Relaxed crystal structures

GaNbO3 (Fd-3m), relaxed in r2SCAN:
{"group": "Fd-3m", "origin": 2, "cell": {"a": 10.478}, "sites": [["Ga", "16c", 0, 0, 0], ["Nb", "16d", 0.5, 0.5, 0.5], ["O", "48f", 0.4331, 0.125, 0.125]]}

GaNbO3 (C2/m), relaxed in r2SCAN:
{"group": "C2/m", "cell": {"a": 5.182, "b": 8.777, "c": 6.373, "beta": 94.25}, "sites": [["Nb", "4g", 0, 0.3501, 0], ["Ga", "4i", 0.0084, 0, 0.3122], ["O", "4i", 0.3312, 0, 0.1939], ["O", "8j", 0.8309, 0.1689, 0.1738]]}

GaNbO3 (C2/m), relaxed in r2SCAN:
{"group": "C2/m", "cell": {"a": 13.395, "b": 2.978, "c": 6.101, "beta": 107.38}, "sites": [["Ga", "4i", 0.0772, 0, 0.8005], ["Nb", "4i", 0.1737, 0.5, 0.3521], ["O", "4i", 0.1571, 0, 0.1021], ["O", "4i", 0.1577, 0, 0.599], ["O", "4i", 0.0061, 0.5, 0.2585]]}

GaNbO3 (P21/c), relaxed in r2SCAN:
{"group": "P2_1/c", "cell": {"a": 6.017, "b": 18.079, "c": 5.72, "beta": 122}, "sites": [["Ga", "4e", 0.222, 0.0632, 0.9397], ["Ga", "4e", 0.7383, 0.0696, 0.9863], ["Nb", "4e", 0.2506, 0.1868, 0.4693], ["Nb", "4e", 0.7099, 0.1799, 0.4843], ["O", "4e", 0.3708, 0.1221, 0.2605], ["O", "4e", 0.8934, 0.1315, 0.2935], ["O", "4e", 0.8802, 0.1018, 0.7747], ["O", "4e", 0.3916, 0.1063, 0.7765], ["O", "4e", 0.6172, 0.2387, 0.7183], ["O", "4e", 0.0942, 0.2345, 0.7016]]}

GaNbO3 (P21/c), relaxed in r2SCAN:
{"group": "P2_1/c", "cell": {"a": 5.117, "b": 18.011, "c": 5.721, "beta": 88.04}, "sites": [["Ga", "4e", 0.2365, 0.065, 0.1643], ["Ga", "4e", 0.7479, 0.069, 0.8752], ["Nb", "4e", 0.7347, 0.1778, 0.3998], ["Nb", "4e", 0.2838, 0.1865, 0.6581], ["O", "4e", 0.4157, 0.1126, 0.3996], ["O", "4e", 0.9283, 0.1242, 0.6413], ["O", "4e", 0.9021, 0.1066, 0.1461], ["O", "4e", 0.4089, 0.1133, 0.8983], ["O", "4e", 0.6235, 0.2498, 0.1656], ["O", "4e", 0.1109, 0.2604, 0.9103]]}

GaNbO3 (P-1), relaxed in r2SCAN:
{"group": "P-1", "cell": {"a": 3.132, "b": 4.901, "c": 9.11, "alpha": 85.7, "beta": 101.28, "gamma": 91.38}, "sites": [["Nb", "2i", 0.2565, 0.0015, 0.137], ["Ga", "2i", 0.9235, 0.4505, 0.3688], ["O", "2i", 0.3815, 0.2761, 0.3047], ["O", "2i", 0.8614, 0.7744, 0.2361], ["O", "2i", 0.7085, 0.2217, 0.0476]]}

GaNbO3 (Pc), relaxed in r2SCAN:
{"group": "Pc", "cell": {"a": 6.043, "b": 36.016, "c": 5.703, "beta": 122.13}, "sites": [["Ga", "2a", 0.2264, 0.0251, 0.4573], ["Ga", "2a", 0.7258, 0.025, 0.4583], ["Ga", "2a", 0.7869, 0.0902, 0.5814], ["Ga", "2a", 0.2899, 0.0904, 0.5803], ["Ga", "2a", 0.7898, 0.1409, 0.0846], ["Ga", "2a", 0.287, 0.1398, 0.0769], ["Ga", "2a", 0.23, 0.2051, 0.96], ["Ga", "2a", 0.7442, 0.2076, 1.0036], ["Nb", "2a", 0.2549, 0.2676, 0.4868], ["Nb", "2a", 0.717, 0.2631, 0.5026], ["Nb", "2a", 0.2635, 0.3296, 0.9781], ["Nb", "2a", 0.7206, 0.335, 1.0056], ["Nb", "2a", 0.2594, 0.4025, 0.4748], ["Nb", "2a", 0.7216, 0.3962, 0.5056], ["Nb", "2a", 0.2599, 0.4634, 0.9749], ["Nb", "2a", 0.7204, 0.4695, 1.0049], ["O", "2a", 0.879, 0.0083, 0.2643], ["O", "2a", 0.379, 0.008, 0.2642], ["O", "2a", 0.1342, 0.1068, 0.7717], ["O", "2a", 0.6347, 0.1084, 0.773], ["O", "2a", 0.135, 0.1233, 0.2719], ["O", "2a", 0.6337, 0.1229, 0.2722], ["O", "2a", 0.8865, 0.2238, 0.7919], ["O", "2a", 0.4002, 0.2267, 0.798], ["O", "2a", 0.3767, 0.2349, 0.2804], ["O", "2a", 0.902, 0.2387, 0.3136], ["O", "2a", 0.6259, 0.294, 0.7279], ["O", "2a", 0.0876, 0.2904, 0.7066], ["O", "2a", 0.6173, 0.3028, 0.2226], ["O", "2a", 0.1014, 0.3054, 0.2109], ["O", "2a", 0.3668, 0.3629, 0.769], ["O", "2a", 0.8939, 0.3584, 0.7845], ["O", "2a", 0.3639, 0.3693, 0.2672], ["O", "2a", 0.8958, 0.3727, 0.2868], ["O", "2a", 0.6158, 0.4298, 0.7105], ["O", "2a", 0.0852, 0.4259, 0.6939], ["O", "2a", 0.6148, 0.4358, 0.2102], ["O", "2a", 0.0858, 0.4399, 0.1941], ["O", "2a", 0.3648, 0.4969, 0.7688], ["O", "2a", 0.8943, 0.4931, 0.7857]]}

GaNbO3 (P21/c), relaxed in r2SCAN:
{"group": "P2_1/c", "cell": {"a": 9.303, "b": 5.147, "c": 5.143, "beta": 96}, "sites": [["Nb", "4e", 0.1306, 0.0214, 0.9054], ["Ga", "4e", 0.3755, 0.944, 0.4371], ["O", "4e", 0.2174, 0.3573, 0.0561], ["O", "4e", 0.0691, 0.7124, 0.6864], ["O", "4e", 0.3288, 0.8833, 0.0717]]}

GaNbO3 (P-1), relaxed in r2SCAN:
{"group": "P-1", "cell": {"a": 4.936, "b": 5.823, "c": 7.637, "alpha": 80.37, "beta": 89.24, "gamma": 88.78}, "sites": [["Ga", "2i", 0.2387, 0.0511, 0.3914], ["Ga", "2i", 0.2421, 0.4518, 0.0978], ["Nb", "2i", 0.2692, 0.4489, 0.5845], ["Nb", "2i", 0.274, 0.0586, 0.9132], ["O", "2i", 0.0607, 0.7706, 0.4993], ["O", "2i", 0.0926, 0.1082, 0.158], ["O", "2i", 0.099, 0.4148, 0.8532], ["O", "2i", 0.3919, 0.3812, 0.3298], ["O", "2i", 0.4228, 0.0928, 0.6533], ["O", "2i", 0.433, 0.7247, 0.0026]]}

GaNbO3 (P21/m), relaxed in r2SCAN:
{"group": "P2_1/m", "cell": {"a": 3.921, "b": 3.779, "c": 11.181, "beta": 100.04}, "sites": [["Nb", "2e", 0.1205, 0.25, 0.1245], ["Ga", "2e", 0.2193, 0.25, 0.4569], ["O", "2e", 0.9602, 0.25, 0.9243], ["O", "2e", 0.5753, 0.25, 0.1214], ["O", "2e", 0.1574, 0.25, 0.2959]]}

NbO2 (P21/c), no spin, relaxed in r2SCAN:
{"group": "P2_1/c", "cell": {"a": 5.093, "b": 4.86, "c": 5.686, "beta": 87.21}, "sites": [["Nb", "4e", 0.7298, 0.9799, 0.3722], ["O", "4e", 0.6053, 0.2403, 0.1331], ["O", "4e", 0.0917, 0.2908, 0.8744]]}

GaNbO3 (Cm), relaxed in r2SCAN:
{"group": "Cm", "cell": {"a": 5.735, "b": 18.045, "c": 6.028, "beta": 121.99}, "sites": [["Ga", "4b", 0.945, 0.0663, 0.224], ["Ga", "4b", 0.9972, 0.0682, 0.743], ["Nb", "4b", 0.4764, 0.1867, 0.2519], ["Nb", "4b", 0.491, 0.18, 0.7108], ["O", "4b", 0.2729, 0.1209, 0.3746], ["O", "4b", 0.3093, 0.1283, 0.9009], ["O", "4b", 0.7892, 0.1045, 0.8837], ["O", "4b", 0.7928, 0.1097, 0.402], ["O", "4b", 0.7155, 0.2416, 0.616], ["O", "4b", 0.704, 0.2356, 0.0926]]}

GaNbO3 (P21/c), relaxed in r2SCAN:
{"group": "P2_1/c", "cell": {"a": 6.004, "b": 4.849, "c": 18.352, "beta": 99.29}, "sites": [["Ga", "4e", 0.2745, 0.945, 0.0601], ["Ga", "4e", 0.7884, 0.9724, 0.0722], ["Nb", "4e", 0.1112, 0.4631, 0.186], ["Nb", "4e", 0.5622, 0.4828, 0.1808], ["O", "4e", 0.3079, 0.2607, 0.1214], ["O", "4e", 0.8119, 0.2816, 0.1333], ["O", "4e", 0.549, 0.773, 0.1029], ["O", "4e", 0.0513, 0.765, 0.1037], ["O", "4e", 0.3564, 0.7197, 0.2374], ["O", "4e", 0.8665, 0.698, 0.2343]]}

GaNbO3 (Pca21), relaxed in r2SCAN:
{"group": "Pca2_1", "cell": {"a": 5.721, "b": 17.577, "c": 5.224}, "sites": [["Ga", "4a", 0.0974, 0.0486, -0.0064], ["Ga", "4a", 0.1044, 0.1865, 0], ["Nb", "4a", 0.1114, 0.6969, 0.0112], ["Nb", "4a", 0.1105, 0.4317, 0.7045], ["O", "4a", 0.108, 0.4966, 0.0407], ["O", "4a", 0.1252, 0.2301, 0.667], ["O", "4a", 0.1274, 0.762, 0.6775], ["O", "4a", 0.1372, 0.0062, 0.6633], ["O", "4a", 0.1376, 0.3689, 0.3514], ["O", "4a", 0.1368, 0.6349, 0.3636]]}

GaNbO3 (P21), no spin, relaxed in r2SCAN:
{"group": "P2_1", "cell": {"a": 5.63, "b": 5.094, "c": 36.332, "beta": 91.62}, "sites": [["Nb", "2a", 0.1039, 0.967, 0.0322], ["Nb", "2a", 0.3924, 0.549, 0.0353], ["Nb", "2a", 0.888, 0.4675, 0.1027], ["Nb", "2a", 0.6005, 0.0487, 0.0998], ["Nb", "2a", 0.0978, 0.9682, 0.1674], ["Nb", "2a", 0.382, 0.5463, 0.17], ["Nb", "2a", 0.8745, 0.4745, 0.2367], ["Nb", "2a", 0.5939, 0.0467, 0.236], ["Ga", "2a", 0.0724, 0.0167, 0.294], ["Ga", "2a", 0.388, 0.5463, 0.2961], ["Ga", "2a", 0.0544, -0.0107, 0.3608], ["Ga", "2a", 0.3923, 0.492, 0.3621], ["Ga", "2a", 0.9062, 0.4849, 0.4122], ["Ga", "2a", 0.5595, -0.0122, 0.412], ["Ga", "2a", 0.0624, 0.543, 0.4748], ["Ga", "2a", 0.4282, 0.0445, 0.4746], ["O", "2a", 0.1217, 0.3428, 0.0038], ["O", "2a", 0.3955, 0.8641, 0.0019], ["O", "2a", 0.1009, 0.6518, 0.0656], ["O", "2a", 0.3747, 0.173, 0.0637], ["O", "2a", 0.8917, 0.1521, 0.0694], ["O", "2a", 0.6182, 0.6731, 0.0713], ["O", "2a", 0.8712, 0.8435, 0.1312], ["O", "2a", 0.5975, 0.3639, 0.1332], ["O", "2a", 0.1147, 0.343, 0.1387], ["O", "2a", 0.3886, 0.8627, 0.1369], ["O", "2a", 0.0927, 0.653, 0.2006], ["O", "2a", 0.3649, 0.1699, 0.1989], ["O", "2a", 0.8824, 0.1547, 0.2044], ["O", "2a", 0.6061, 0.671, 0.2067], ["O", "2a", 0.8389, 0.8444, 0.2654], ["O", "2a", 0.6039, 0.3593, 0.2696], ["O", "2a", 0.1069, 0.3649, 0.2747], ["O", "2a", 0.3484, 0.8731, 0.2737], ["O", "2a", 0.1055, 0.6453, 0.3783], ["O", "2a", 0.3449, 0.1451, 0.3781], ["O", "2a", 0.8453, 0.1403, 0.3947], ["O", "2a", 0.6118, 0.6388, 0.3964], ["O", "2a", 0.1307, 0.8962, 0.4882], ["O", "2a", 0.3646, 0.3963, 0.4885]]}
